Relaxed structures: P42/nmc ZrO2(100) on Fm-3m PbSe(110)

3 cells of ZrO2(100) on 2 of PbSe(110), with [011] along [001]; the film is strained by −1.3% and −3.5% in the plane and +1.5% along its normal. The learned potential PET-MAD placed the film on the substrate, for up to three pairs of terminations. DFT then relaxed up to 6 Å on each side of the interface, with the rest of the substrate held and the rest of the film rigid, and the same atoms of each slab alone.

The interface (66 O, 22 Pb, 22 Se and 33 Zr atoms), relaxed in r2SCAN+rVV10:
143
Lattice="0 6.145 0 -8.6904 0 0 0 0 56" pbc="T T F"
Pb -8.689 0.197 6.743
Pb -4.343 0.197 6.743
Se -4.348 2.986 6.705
Se -0.003 2.986 6.705
Pb -6.521 3.083 8.649
Pb -2.175 3.083 8.649
Se -6.516 6.138 8.673
Se -2.171 6.138 8.673
Pb -8.689 0.026 11.056
Pb -4.344 0.026 11.056
Se -8.688 3.039 11.057
Se -4.343 3.039 11.057
Se -6.518 0 13.138
Se -2.173 0 13.138
Pb -6.518 3.072 13.138
Pb -2.173 3.072 13.138
Pb -4.345 0 15.311
Pb 0 0 15.311
Se -4.345 3.072 15.311
Se 0 3.072 15.311
Se -6.518 0 17.484
Se -2.173 0 17.484
Pb -6.518 3.072 17.484
Pb -2.173 3.072 17.484
Pb -4.345 0 19.656
Pb 0 0 19.656
Se -4.345 3.072 19.656
Se 0 3.072 19.656
Se -6.518 0 21.829
Se -2.173 0 21.829
Pb -6.518 3.072 21.829
Pb -2.173 3.072 21.829
Pb -4.289 0.028 24.046
Se -0.129 3.031 24.044
Se -4.317 3.083 24.016
Pb -0.043 6.128 23.978
Se -6.469 6.078 26.035
Pb -6.616 3.179 26.092
Se -2.143 0.001 26.303
Pb -2.203 3.015 26.279
Pb -4.405 5.849 28.096
Se -4.691 2.535 28.343
Se -8.676 3.632 28.325
Pb -7.726 1.096 28.909
O -4.289 0.224 30.841
O -0.061 0.277 30.873
O -7.138 2.213 30.899
O -5.865 4.307 30.951
Zr -4.985 2.24 31.103
O -2.83 2.227 31.085
Zr -8.04 4.18 31.069
O -1.458 4.417 31.082
Zr -2.21 0.191 31.275
Zr -5.152 5.279 32.574
Zr -7.934 1.193 32.703
O -0.032 3.139 32.716
Zr -2.172 3.297 32.711
O -5.801 1.122 32.78
O -4.412 3.213 32.799
O -7.388 5.245 32.752
O -1.448 1.109 32.9
O -3.041 5.295 32.869
O -8.453 0.441 34.645
O -7.072 2.495 34.6
O -2.726 2.525 34.63
O -1.264 4.538 34.599
O -5.637 4.599 34.589
Zr -2.142 0.276 34.706
Zr -5.008 2.332 34.674
Zr -7.892 4.397 34.672
O -4.163 0.488 34.764
O -5.841 1.166 36.457
O -1.504 1.152 36.457
Zr -7.909 1.313 36.457
O -4.401 3.2 36.457
O -0.047 3.215 36.457
Zr -2.116 3.362 36.457
O -7.297 5.248 36.457
O -2.944 5.263 36.457
Zr -5.013 5.41 36.457
Zr -2.106 0.298 38.282
O -4.175 0.444 38.281
O -8.508 0.455 38.281
Zr -5.003 2.346 38.282
O -7.071 2.492 38.281
O -2.715 2.504 38.281
Zr -7.899 4.395 38.282
O -1.278 4.54 38.281
O -5.611 4.552 38.281
O -5.841 1.166 40.105
O -1.504 1.152 40.105
Zr -7.909 1.313 40.105
O -4.401 3.2 40.105
O -0.047 3.215 40.105
Zr -2.116 3.362 40.105
O -7.297 5.248 40.105
O -2.944 5.263 40.105
Zr -5.013 5.41 40.105
Zr -2.106 0.298 41.93
O -4.175 0.444 41.929
O -8.508 0.455 41.929
Zr -5.003 2.346 41.93
O -7.071 2.492 41.929
O -2.715 2.504 41.929
Zr -7.899 4.395 41.93
O -1.278 4.54 41.929
O -5.611 4.552 41.929
O -5.841 1.166 43.753
O -1.504 1.152 43.753
Zr -7.909 1.313 43.753
O -4.401 3.2 43.753
O -0.047 3.215 43.753
Zr -2.116 3.362 43.753
O -7.297 5.248 43.753
O -2.944 5.263 43.753
Zr -5.013 5.41 43.753
Zr -2.128 0.27 45.483
O -4.153 0.479 45.507
Zr -5.025 2.319 45.483
O -7.05 2.527 45.507
Zr -7.921 4.367 45.483
O -1.256 4.575 45.507
O -8.491 0.488 45.607
O -2.697 2.536 45.607
O -5.594 4.585 45.607
O -5.935 1.029 47.43
O -1.589 1.031 47.405
O -4.486 3.08 47.405
O -0.142 3.077 47.43
O -7.383 5.128 47.405
O -3.038 5.126 47.43
Zr -8.064 1.092 47.642
Zr -2.27 3.14 47.642
Zr -5.167 5.188 47.642
Zr -2.288 0.043 49.01
Zr -5.185 2.091 49.01
Zr -8.082 4.14 49.01
O -4.388 0.144 49.326
O -0.092 0.077 49.266
O -2.989 2.125 49.266
O -7.284 2.192 49.326
O -5.885 4.173 49.266
O -1.491 4.241 49.326

The strained slab of P42/nmc ZrO2(100) alone (66 O and 33 Zr atoms), relaxed in r2SCAN+rVV10:
99
Lattice="0 6.145 0 -8.6904 0 0 0 0 32" pbc="T T F"
O -4.399 0.138 6.79
O -0.098 0.075 6.843
O -2.995 2.123 6.844
O -7.296 2.186 6.79
O -5.891 4.172 6.843
O -1.502 4.234 6.79
Zr -2.29 0.047 7.09
Zr -5.188 2.095 7.09
Zr -8.084 4.143 7.09
Zr -8.065 1.097 8.466
Zr -2.272 3.146 8.466
Zr -5.168 5.194 8.466
O -5.932 1.042 8.681
O -1.585 1.044 8.692
O -4.482 3.092 8.692
O -0.139 3.09 8.681
O -7.379 5.141 8.692
O -3.035 5.139 8.681
O -8.504 0.477 10.495
O -2.71 2.525 10.495
O -5.607 4.574 10.495
Zr -2.136 0.267 10.608
O -4.167 0.467 10.589
Zr -5.032 2.315 10.608
O -7.064 2.515 10.589
Zr -7.929 4.364 10.608
O -1.27 4.563 10.589
O -1.512 1.148 12.351
O -5.849 1.162 12.351
Zr -7.917 1.309 12.351
O -4.408 3.196 12.351
O -0.055 3.21 12.351
Zr -2.124 3.358 12.351
O -7.305 5.244 12.351
O -2.952 5.259 12.351
Zr -5.02 5.406 12.351
Zr -2.114 0.294 14.175
O -4.182 0.439 14.175
O -8.516 0.451 14.175
Zr -5.01 2.342 14.175
O -7.079 2.488 14.175
O -2.722 2.5 14.175
Zr -7.907 4.39 14.175
O -5.619 4.548 14.175
O -1.286 4.536 14.175
O -1.512 1.148 15.999
O -5.849 1.162 15.999
Zr -7.917 1.309 15.999
O -4.408 3.196 15.999
O -0.055 3.21 15.999
Zr -2.124 3.358 15.999
O -7.305 5.244 15.999
O -2.952 5.259 15.999
Zr -5.02 5.406 15.999
Zr -2.114 0.294 17.824
O -4.182 0.439 17.823
O -8.516 0.451 17.823
Zr -5.01 2.342 17.824
O -7.079 2.488 17.823
O -2.722 2.5 17.823
Zr -7.907 4.39 17.824
O -5.619 4.548 17.823
O -1.286 4.536 17.823
O -1.512 1.148 19.647
O -5.849 1.162 19.647
Zr -7.917 1.309 19.647
O -4.408 3.196 19.647
O -0.055 3.21 19.647
Zr -2.124 3.358 19.647
O -7.305 5.244 19.647
O -2.952 5.259 19.647
Zr -5.02 5.406 19.647
Zr -2.136 0.266 21.377
O -4.161 0.475 21.401
Zr -5.032 2.314 21.377
O -7.058 2.523 21.401
Zr -7.929 4.363 21.377
O -1.264 4.571 21.401
O -8.499 0.484 21.501
O -2.705 2.532 21.501
O -5.602 4.58 21.501
O -5.943 1.025 23.323
O -1.597 1.027 23.299
O -4.494 3.075 23.299
O -0.149 3.073 23.323
O -7.39 5.124 23.299
O -3.046 5.121 23.323
Zr -8.072 1.087 23.535
Zr -2.278 3.136 23.535
Zr -5.175 5.184 23.535
Zr -2.296 0.039 24.904
Zr -5.193 2.087 24.904
Zr -8.09 4.136 24.904
O -4.395 0.14 25.22
O -0.1 0.072 25.16
O -2.996 2.121 25.16
O -7.292 2.188 25.22
O -5.893 4.169 25.16
O -1.498 4.236 25.22
